Relaxed point defects in Ti2GeSi3 (Pmmn)

Each is one defect in a periodic cell, named by the atoms that it adds and removes. Nearby atoms may have rearranged, and its site needn't be the most stable one. Unless it was free, the lattice is the bulk crystal's, which may come from another functional.

One interstitial H atom (Ge10HSi30Ti20), relaxed in r2SCAN with the lattice free:
61
Lattice="-0.0013 0.0002 -13.8441 7.1098 -3.589 13.8449 -3.5516 -7.1752 13.8438" pbc="T T T"
Ti 0.863 -0.897 -8.909
Si 0.865 -2.691 -6.932
Ti -0.915 -2.69 -4.948
Ti 2.645 -2.693 -4.947
Si 0.866 -0.912 -4.396
Ge 0.866 -2.691 -2.674
Ge 4.415 -2.682 -2.666
Ti -0.913 -4.498 -1.986
Si 0.872 -4.48 0.01
Si 4.42 -4.484 0.006
Si -0.914 -2.693 0.009
Si 2.645 -2.689 0.008
Si 0.854 -0.909 0.017
Si -0.901 -6.279 0.173
Ti -2.7 -6.28 2.019
Ti 0.883 -6.277 2.025
Ti 0.865 -2.693 2.004
Ti 4.418 -2.688 2.004
Ge -0.91 -4.484 2.692
Ge 2.649 -4.48 2.671
Ge 6.193 -4.49 2.672
Si -0.91 -6.279 4.373
Si 2.646 -6.278 4.354
Si -0.911 -2.688 4.362
Si 2.643 -2.694 4.362
Ti 0.867 -4.485 4.936
Ti 4.42 -4.486 4.934
Si -0.91 -8.072 6.917
Si 2.643 -8.073 6.915
Si -2.689 -6.279 6.91
Si 0.868 -6.278 6.912
Si 4.421 -6.278 6.912
Si -0.911 -4.485 6.917
Si 2.645 -4.485 6.918
Si 6.194 -4.487 6.917
Si 4.418 -2.693 6.911
Ti -0.911 -6.278 8.888
Ti 2.644 -6.275 8.895
Si 4.418 -8.059 9.449
Si 0.869 -8.082 9.461
Si 0.866 -4.474 9.464
Si 4.42 -4.486 9.505
Ge -2.749 -6.279 11.071
Ge 0.908 -6.279 11.106
Ge 4.426 -6.288 11.177
Ti -0.915 -8.06 11.859
Ti 2.647 -8.073 11.863
Ti 2.646 -4.487 11.855
Ti 6.197 -4.483 11.857
H -1.118 -6.278 12.41
Si 2.646 -9.871 13.851
Si 0.875 -8.074 13.856
Si 4.41 -8.066 13.863
Si 2.648 -6.275 13.853
Ti 4.425 -6.282 15.85
Ge -0.909 -8.074 16.535
Ge 2.646 -8.074 16.519
Si 2.643 -9.868 18.2
Ti 0.869 -8.073 18.778
Ti 4.421 -8.073 18.779
Ti 2.638 -9.871 22.731

One interstitial O atom (Ge16OSi48Ti32), relaxed in r2SCAN with the lattice free:
97
Lattice="-7.1004 0 13.8581 -14.236 -7.1688 13.8397 28.472 0 -27.6794" pbc="T T T"
Ti 20.481 -2.699 -18.766
Si 22.26 -0.9 -18.184
Ge 18.69 -2.699 -16.508
Ti 16.906 -4.488 -15.85
Ti 16.906 -0.905 -15.849
Ti 20.468 -0.905 -15.845
Si 15.114 -4.492 -13.867
Si 15.126 -0.908 -13.851
Si 18.674 -0.916 -13.864
Si 16.9 -2.708 -13.847
Ti 15.127 -2.71 -11.852
Ge 13.23 -4.406 -11.339
Ge 13.366 -0.897 -11.166
Ge 16.901 -0.917 -11.167
Si 9.789 -6.274 -9.517
Si 9.809 -2.662 -9.512
Si 13.401 -2.733 -9.521
Ti 11.549 -4.429 -8.877
Ti 11.657 -0.928 -8.878
Ti 15.172 -0.924 -8.873
Si 8.029 -6.274 -6.911
Si 9.806 -4.48 -6.889
Si 8.028 -2.672 -6.903
Si 11.607 -2.695 -6.888
Si 9.837 -0.91 -6.897
Si 13.396 -0.909 -6.892
Ti 6.249 -6.274 -4.928
Ti 9.804 -6.274 -4.914
Ti 6.245 -2.681 -4.926
Ti 9.813 -2.69 -4.909
Si 8.024 -4.479 -4.344
Si 11.593 -4.486 -4.342
Si 8.031 -0.895 -4.342
Si 11.602 -0.902 -4.331
Ge 4.454 -6.274 -2.671
Ge 8.019 -6.274 -2.66
Ge 4.454 -2.681 -2.668
Ge 8.023 -2.691 -2.658
Ti 2.67 -4.475 -2.01
Ti 6.232 -4.475 -2.005
Ti 2.67 -0.891 -2.011
Ti 6.243 -0.896 -1.996
Si 2.666 -6.274 -0.017
Si 6.22 -6.274 -0.031
Si 0.89 -4.472 -0.011
Si 4.438 -4.463 -0.025
Si 2.664 -2.672 -0.008
Si 6.233 -2.68 -0.007
Si 0.878 -0.887 -0.027
Si 4.455 -0.883 -0.011
Ti 0.901 -6.274 1.982
Ti 4.419 -6.274 1.951
Ti 0.891 -2.669 1.988
Ti 4.423 -2.637 1.979
Ge -1.006 -0.974 2.501
Ge -0.87 -4.483 2.674
Ge 2.665 -4.463 2.673
Ge 2.672 -0.834 2.711
Si -0.82 -6.274 4.348
Si -4.427 -2.717 4.328
Si -0.835 -2.647 4.318
Si -4.222 -6.274 4.485
Ti -2.579 -4.452 4.961
Ti 0.936 -4.456 4.966
Ti -2.687 -0.95 4.962
Ti 1.009 -0.875 4.987
Si -2.612 -6.274 6.944
Si -4.399 -4.47 6.943
Si -0.84 -4.471 6.947
Si -6.208 -2.708 6.937
Si -0.85 -0.872 6.92
Si -6.179 -6.274 6.991
Si -2.629 -2.684 6.952
Si -4.43 -0.899 6.95
Ti -7.997 -6.274 8.919
Ti -4.412 -6.274 8.926
Ti -4.423 -2.69 8.93
Si -6.205 -4.485 9.497
Si -2.634 -4.477 9.508
Si -2.643 -0.894 9.497
Ge -9.777 -6.274 11.172
Ge -6.207 -6.274 11.185
Ge -6.213 -2.689 11.181
Ti -7.993 -4.484 11.844
Si -11.572 -6.274 13.841
Si -7.987 -6.274 13.847
Si -9.781 -4.497 13.829
Si -8.003 -2.7 13.833
Ti -13.445 -6.274 15.787
Ti -9.747 -6.274 15.838
Ti -9.813 -2.743 15.818
Ge -11.564 -4.546 16.551
O -13.857 -6.274 17.898
Si -15.501 -6.274 18.065
Ti -13.227 -4.505 18.827
Si -16.887 -6.274 20.792
Si -15.086 -4.507 20.76

One interstitial S atom (Ge16SSi48Ti32), relaxed in r2SCAN with the lattice free:
97
Lattice="-7.0861 0 13.8907 -14.2282 -7.2196 13.8614 28.4564 -0.0001 -27.7228" pbc="T T T"
Ti 20.478 -2.695 -18.762
Si 18.7 -0.895 -18.204
Si 22.27 -0.893 -18.204
Ge 18.688 -2.712 -16.529
Ti 16.903 -4.512 -15.897
Ti 16.896 -0.903 -15.883
Ti 20.466 -0.909 -15.886
Si 15.099 -4.505 -13.927
Si 16.89 -2.719 -13.884
Si 15.116 -0.903 -13.883
Si 18.67 -0.92 -13.893
Ti 15.111 -2.713 -11.895
Ge 13.225 -4.443 -11.341
Ge 13.352 -0.876 -11.191
Ge 16.892 -0.911 -11.202
Si 13.426 -2.697 -9.562
Si 9.901 -6.313 -9.493
Si 12.423 -6.313 -9.442
Ti 11.514 -4.211 -8.889
Ti 11.639 -0.919 -8.88
Ti 15.197 -0.911 -8.876
Si 11.632 -6.313 -7.017
Si 8.06 -6.313 -6.918
Si 9.834 -4.481 -6.9
Si 13.4 -4.476 -6.909
Si 8.04 -2.731 -6.857
Si 9.845 -0.905 -6.855
Si 13.413 -0.89 -6.887
Si 11.617 -2.665 -6.839
Ti 6.258 -6.313 -4.931
Ti 9.833 -6.313 -4.937
Ti 6.25 -2.712 -4.901
Ti 9.828 -2.704 -4.866
Si 8.028 -0.895 -4.35
Si 4.472 -4.511 -4.342
Si 8.042 -4.513 -4.342
Si 11.61 -4.509 -4.341
Ge 4.457 -6.313 -2.666
Ge 8.031 -6.313 -2.665
Ge 4.46 -2.694 -2.667
Ge 8.029 -2.699 -2.659
Ti 2.668 -4.504 -2.022
Ti 6.238 -4.497 -2.025
Ti 2.675 -0.894 -2.035
Ti 6.245 -0.892 -2.003
Si 6.209 -6.313 -0.065
Si 0.871 -0.902 -0.065
Si 2.658 -6.313 -0.033
Si 0.887 -4.503 -0.021
Si 4.442 -4.487 -0.031
Si 2.662 -2.687 -0.023
Si 6.234 -2.695 -0.011
Si 4.456 -0.883 -0.018
Ti 4.421 -6.313 1.922
Ti 0.912 -6.313 1.978
Ti 0.882 -2.693 1.966
Ti 4.426 -2.641 1.974
Ge -1.003 -0.963 2.52
Ge -0.876 -4.531 2.671
Ge 2.664 -4.495 2.66
Ge 2.65 -0.832 2.663
Si -0.802 -2.71 4.3
Si 2.698 -2.656 4.262
Si -0.807 -6.313 4.372
Si -4.291 -6.313 4.484
Ti -2.589 -4.488 4.981
Ti 0.969 -4.495 4.986
Ti -2.715 -1.196 4.972
Ti 1.067 -1.038 5.102
Si -6.168 -6.313 7.016
Si -2.609 -6.313 6.979
Si -4.383 -4.502 7.006
Si -0.816 -4.517 6.975
Si -6.188 -2.675 7.004
Si -2.611 -2.741 7.022
Si -4.394 -0.925 6.961
Si -0.828 -0.931 6.952
Ti -7.99 -6.313 8.908
Ti -4.399 -6.313 8.98
Ti -4.4 -2.703 8.995
Si -6.201 -4.512 9.511
Si -2.619 -0.898 9.521
Ge -9.764 -6.313 11.179
Ge -6.2 -6.313 11.197
Ge -6.199 -2.707 11.202
Ti -7.984 -4.514 11.858
Si -11.553 -6.313 13.819
Si -9.772 -4.524 13.843
Si -7.978 -6.313 13.865
Si -7.994 -2.712 13.851
Ti -13.445 -6.313 15.702
Ti -9.802 -2.765 15.836
Ti -9.76 -6.313 15.858
Ge -11.578 -4.575 16.524
S -13.942 -6.313 18.015
Si -11.53 -2.75 18.124
Ti -13.162 -4.369 18.963

One interstitial He atom (Ge16HeSi48Ti32), relaxed in r2SCAN with the lattice free:
97
Lattice="-7.1131 -0.0004 13.9657 -14.2263 -7.1544 13.9659 28.4525 0.0008 -27.9314" pbc="T T T"
Ti 20.446 -2.685 -18.937
Si 22.229 -0.899 -18.351
Ge 18.672 -2.685 -16.662
Ti 16.906 -4.46 -16.023
Ti 16.892 -0.899 -15.978
Ti 20.438 -0.911 -16.023
Si 15.115 -4.453 -14.063
Si 16.895 -2.693 -13.975
Si 15.115 -0.905 -13.972
Si 18.67 -0.902 -13.984
Ti 15.115 -2.722 -11.968
Ge 13.344 -0.903 -11.272
Ge 16.887 -0.903 -11.272
Ge 13.329 -4.525 -11.218
Si 13.345 -2.693 -9.598
Ti 15.115 -0.902 -8.964
Ti 11.533 -4.461 -8.949
Ti 11.586 -0.911 -8.949
Si 8.002 -6.263 -6.969
Si 9.773 -4.47 -6.965
Si 8.002 -2.678 -6.958
Si 11.559 -2.686 -6.964
Si 13.345 -0.901 -6.965
Si 9.792 -0.898 -6.943
Ti 6.23 -6.263 -4.973
Ti 9.774 -6.263 -4.973
Ti 6.22 -2.686 -4.971
Ti 9.785 -2.686 -4.971
Si 8.002 -4.472 -4.385
Si 11.556 -4.473 -4.383
Si 8.002 -0.895 -4.382
Si 11.562 -0.898 -4.383
Ge 4.437 -6.263 -2.699
Ge 8.002 -6.263 -2.701
Ge 4.446 -2.686 -2.697
Ge 8.002 -2.679 -2.704
Ti 6.212 -4.46 -2.057
Ti 2.68 -0.911 -2.058
Ti 2.666 -4.472 -2.012
Ti 6.226 -0.899 -2.012
Si 6.192 -6.263 -0.099
Si 0.889 -0.918 -0.098
Si 2.666 -6.263 -0.008
Si 0.889 -4.466 -0.007
Si 4.443 -4.469 -0.018
Si 2.669 -2.678 -0.009
Si 6.222 -2.693 -0.01
Si 4.448 -0.902 -0.018
Ti 0.889 -6.263 1.992
Ti 4.443 -6.263 1.98
Ti 4.446 -2.686 2.004
Ti 0.889 -2.649 1.998
Ge -0.882 -4.469 2.695
Ge 2.66 -4.469 2.695
Ge -0.897 -0.846 2.748
Ge 2.676 -0.846 2.748
Si -0.878 -6.263 4.373
Si 2.656 -6.263 4.373
Si -0.882 -2.678 4.368
Si 2.66 -2.678 4.368
Si -4.357 -6.264 4.666
Ti -2.641 -4.461 5.016
Ti 0.889 -4.47 5.002
Ti -2.694 -0.912 5.016
Ti 0.889 -0.92 5.093
Si -2.651 -6.263 7.022
Si -4.435 -4.474 7.023
Si -0.881 -4.471 7.001
Si -6.224 -2.694 7.007
Si -2.668 -2.686 7.001
Si -4.454 -0.902 7.001
Si -0.9 -0.898 7.023
Si -6.224 -6.263 7.057
Ti -8.008 -6.263 9.004
Ti -4.44 -6.263 9.004
Ti -4.442 -2.686 8.995
Si -6.224 -4.477 9.584
Si -2.665 -4.474 9.583
Si -2.671 -0.898 9.583
Ge -9.772 -6.263 11.267
Ge -6.224 -6.263 11.277
Ge -6.224 -2.693 11.262
Ti -8.001 -4.473 11.954
Si -11.527 -6.263 13.867
Si -9.778 -4.469 13.948
Si -8.001 -6.263 13.958
Si -8.004 -2.678 13.956
Ti -13.337 -6.263 15.647
Ti -9.778 -6.263 15.946
Ti -9.781 -2.686 15.969
Ge -11.55 -4.526 16.714
He -13.337 -6.262 17.295
Si -11.567 -2.694 18.334
Si -15.204 -6.264 18.632
Ti -13.337 -4.452 19.058
Si -16.91 -6.263 20.988
Si -15.126 -4.475 20.989

One interstitial N atom (Ge16NSi48Ti32), relaxed in r2SCAN with the lattice free:
97
Lattice="-7.0952 0 13.8413 -14.1904 -7.2094 13.8413 28.3807 -0.0001 -27.6826" pbc="T T T"
Si 22.184 -2.652 -20.732
Ti 20.404 -2.684 -18.766
Si 22.184 -0.895 -18.19
Ge 18.636 -2.708 -16.515
Ti 16.866 -4.51 -15.854
Ti 20.406 -0.906 -15.854
Ti 16.858 -0.909 -15.848
Si 15.089 -4.509 -13.857
Si 18.636 -0.908 -13.857
Si 16.863 -2.713 -13.85
Si 15.089 -0.906 -13.847
Ti 15.089 -2.701 -11.857
Ge 13.306 -0.894 -11.206
Ge 16.872 -0.894 -11.206
Ge 13.33 -4.527 -11.148
Si 9.808 -6.313 -9.51
Si 9.814 -2.775 -9.518
Si 13.268 -2.641 -9.518
Ti 11.596 -4.543 -8.898
Ti 11.486 -0.873 -8.898
Ti 15.089 -0.869 -8.897
Si 7.993 -6.313 -6.901
Si 9.786 -4.535 -6.918
Si 13.306 -4.442 -6.889
Si 7.993 -2.764 -6.891
Si 11.541 -2.708 -6.927
Si 9.776 -0.974 -6.889
Si 13.296 -0.881 -6.918
Ti 6.213 -6.313 -4.927
Ti 9.774 -6.313 -4.927
Ti 6.214 -2.732 -4.925
Ti 9.773 -2.732 -4.925
Si 11.551 -4.511 -4.354
Si 11.531 -0.905 -4.354
Si 7.993 -4.521 -4.349
Si 7.993 -0.921 -4.322
Ge 4.439 -6.313 -2.67
Ge 7.993 -6.313 -2.666
Ge 4.446 -2.708 -2.674
Ge 7.993 -2.722 -2.662
Ti 2.668 -4.507 -2.007
Ti 6.216 -4.51 -2.012
Ti 2.676 -0.906 -2.012
Ti 6.224 -0.909 -2.007
Si 2.673 -6.313 -0.009
Si 6.211 -6.313 -0.019
Si 0.898 -4.51 -0.005
Si 4.446 -4.508 -0.015
Si 2.673 -2.703 -0.008
Si 6.219 -2.713 -0.008
Si 0.898 -0.907 -0.016
Si 4.446 -0.908 -0.015
Ti 0.898 -6.313 1.986
Ti 4.431 -6.313 1.952
Ti 0.898 -2.715 1.985
Ti 4.446 -2.708 1.985
Ge -0.885 -4.522 2.636
Ge 2.681 -4.522 2.636
Ge -0.86 -0.889 2.693
Ge 2.657 -0.889 2.693
Si -0.916 -6.313 4.331
Si -0.922 -2.775 4.324
Si -4.376 -2.641 4.324
Ti -2.705 -4.543 4.943
Ti 0.898 -4.547 4.944
Ti 0.898 -1.178 4.898
Ti -2.594 -0.873 4.943
Si -2.667 -6.313 6.923
Si -0.894 -4.535 6.923
Si -2.649 -2.708 6.914
Si -4.405 -0.881 6.923
Si -4.414 -4.442 6.952
Si -0.884 -0.974 6.952
Si -6.197 -6.313 7.059
Ti -7.959 -6.313 8.879
Ti -4.435 -6.313 8.879
Ti -4.417 -2.684 8.917
Si -6.197 -4.495 9.519
Si -2.66 -4.511 9.487
Si -2.639 -0.905 9.487
Ge -9.738 -6.313 11.172
Ge -6.197 -6.313 11.194
Ge -6.197 -2.694 11.179
Ti -7.967 -4.507 11.834
Si -11.509 -6.313 13.822
Si -7.972 -6.313 13.832
Si -9.745 -4.508 13.826
Si -7.971 -2.703 13.833
Ti -13.292 -6.313 15.779
Ti -9.73 -6.313 15.793
Ti -9.745 -2.708 15.826
Ge -11.534 -4.527 16.534
Si -14.894 -6.313 18.213
Si -11.69 -6.313 18.213
Ti -13.292 -4.238 18.74
N -13.292 -6.313 19.14
Si -16.822 -6.313 20.765

One interstitial F atom (FGe16Si48Ti32), relaxed in r2SCAN with the lattice free:
97
Lattice="-7.0911 0 13.8872 -14.2234 -7.1774 13.8657 28.4467 -0.0001 -27.7315" pbc="T T T"
Ti 20.466 -2.698 -18.791
Si 22.247 -0.898 -18.211
Ge 18.679 -2.703 -16.539
Ti 16.898 -4.49 -15.89
Ti 16.892 -0.906 -15.885
Ti 20.454 -0.909 -15.885
Si 15.103 -4.494 -13.914
Si 16.888 -2.713 -13.878
Si 15.112 -0.909 -13.881
Si 18.659 -0.92 -13.901
Ti 15.116 -2.716 -11.878
Ge 13.234 -4.424 -11.338
Ge 13.349 -0.896 -11.185
Ge 16.885 -0.919 -11.196
Si 12.819 -6.282 -9.712
Si 9.792 -6.282 -9.546
Si 9.811 -2.679 -9.54
Si 13.386 -2.719 -9.534
Ti 11.534 -4.418 -8.878
Ti 11.637 -0.918 -8.884
Ti 15.166 -0.913 -8.879
Si 8.031 -6.282 -6.914
Si 9.807 -4.493 -6.889
Si 8.035 -2.694 -6.898
Si 11.604 -2.694 -6.89
Si 9.834 -0.922 -6.897
Si 13.388 -0.903 -6.896
Ti 6.251 -6.282 -4.93
Ti 9.807 -6.282 -4.915
Ti 6.243 -2.689 -4.925
Ti 9.816 -2.699 -4.903
Si 8.03 -0.898 -4.356
Si 8.024 -4.488 -4.345
Si 11.595 -4.493 -4.345
Si 11.597 -0.902 -4.334
Ge 4.452 -6.282 -2.677
Ge 8.02 -6.282 -2.66
Ge 4.455 -2.684 -2.673
Ge 8.021 -2.691 -2.666
Ti 2.669 -4.48 -2.019
Ti 6.231 -4.478 -2.019
Ti 2.675 -0.896 -2.024
Ti 6.243 -0.897 -1.997
Si 6.211 -6.282 -0.05
Si 2.66 -6.282 -0.032
Si 0.888 -4.477 -0.015
Si 4.436 -4.467 -0.036
Si 2.664 -2.673 -0.012
Si 6.231 -2.686 -0.009
Si 0.88 -0.892 -0.048
Si 4.452 -0.885 -0.01
Ti 4.396 -6.282 1.918
Ti 0.901 -6.282 1.98
Ti 0.892 -2.67 1.987
Ti 4.426 -2.648 1.98
Ge -0.99 -0.962 2.528
Ge -0.875 -4.49 2.68
Ge 2.662 -4.468 2.669
Ge 2.656 -0.827 2.739
Si -4.413 -2.707 4.326
Si -0.837 -2.667 4.332
Si -0.828 -6.282 4.359
Si -4.276 -6.282 4.526
Ti -2.586 -4.469 4.982
Ti 0.942 -4.473 4.987
Ti -2.689 -0.969 4.988
Ti 1.017 -0.995 5.051
Si -0.837 -0.888 6.941
Si -6.169 -6.282 6.974
Si -2.608 -6.282 6.97
Si -4.39 -4.464 6.969
Si -0.835 -4.484 6.97
Si -6.188 -2.693 6.968
Si -2.62 -2.692 6.976
Si -4.416 -0.894 6.977
Ti -7.979 -6.282 8.934
Ti -4.406 -6.282 8.942
Ti -4.408 -2.687 8.963
Si -6.194 -4.488 9.51
Si -2.627 -4.485 9.532
Si -2.628 -0.894 9.521
Ge -9.761 -6.282 11.192
Ge -6.198 -6.282 11.199
Ge -6.203 -2.695 11.2
Ti -7.981 -4.49 11.869
Si -11.56 -6.282 13.846
Si -7.979 -6.282 13.871
Si -9.771 -4.501 13.855
Si -7.993 -2.701 13.857
Ti -13.4 -6.282 15.729
Ti -9.797 -2.738 15.846
Ti -9.746 -6.282 15.866
Ge -11.567 -4.559 16.605
F -13.894 -6.282 17.981
Ti -13.206 -4.392 18.917
Si -16.854 -6.282 20.839
Si -15.06 -4.498 20.807
